Relaxed surfaces of W2AlSi3 (P4mm)

Miller indices refer to the conventional cell with roughly a = 3.2 Å, c = 8.0 Å. A slab's termination, or an adsorbate's site, needn't be the most stable one. Unless it was free, the lattice is the bulk crystal's, which may come from another functional.

A (001) slab (1 Al, 3 Si and 2 W atoms), relaxed in RPBE with the first 3 atoms held:
6
Lattice="3.2442 0 0 0 3.2442 0 0 0 21.504" pbc="T T F"
Si 1.622 1.622 6.24
W 0 0 7.516
Si 1.622 1.622 8.805
Si 0 0 10.134
W 1.622 1.622 11.366
Al 0 0 12.795

A (001) slab with Cl added as an adsorbate (4 Al, 1 Cl, 12 Si and 8 W atoms), relaxed in RPBE with the first 12 atoms held:
25
Lattice="6.4884 0 0 0 6.4884 0 0 0 21.504" pbc="T T F"
Si 1.622 1.622 6.24
Si 4.866 1.622 6.24
Si 1.622 4.866 6.24
Si 4.866 4.866 6.24
W 0 0 7.516
W 3.244 0 7.516
W 0 3.244 7.516
W 3.244 3.244 7.516
Si 1.622 1.622 8.805
Si 4.866 1.622 8.805
Si 1.622 4.866 8.805
Si 4.866 4.866 8.805
Si 0 0 10.138
Si 3.244 0 10.144
Si 3.244 3.244 10.138
Si 0 3.244 10.165
W 1.619 1.625 11.371
W 4.869 1.625 11.371
W 1.619 4.863 11.371
W 4.869 4.863 11.371
Al 0 0 12.779
Al 3.244 0 12.79
Al 3.244 3.244 12.779
Al 0 3.244 13.007
Cl 0 3.244 15.196

A (001) slab with Cl added as an adsorbate (4 Al, 1 Cl, 12 Si and 8 W atoms), relaxed in RPBE with the first 12 atoms held:
25
Lattice="6.4884 0 0 0 6.4884 0 0 0 21.504" pbc="T T F"
Si 1.622 1.622 6.24
Si 4.866 1.622 6.24
Si 1.622 4.866 6.24
Si 4.866 4.866 6.24
W 0 0 7.516
W 3.244 0 7.516
W 0 3.244 7.516
W 3.244 3.244 7.516
Si 1.622 1.622 8.805
Si 4.866 1.622 8.805
Si 1.622 4.866 8.805
Si 4.866 4.866 8.805
Si 0.013 0 10.149
Si 3.231 0 10.149
Si 3.286 3.244 10.143
Si 6.447 3.244 10.143
W 1.622 1.658 11.336
W 1.622 4.83 11.336
W 4.866 1.571 11.409
W 4.866 4.918 11.409
Al 3.293 3.244 12.779
Al 6.439 3.244 12.779
Al 0.141 0 12.901
Al 3.103 0 12.901
Cl 1.622 0 14.907
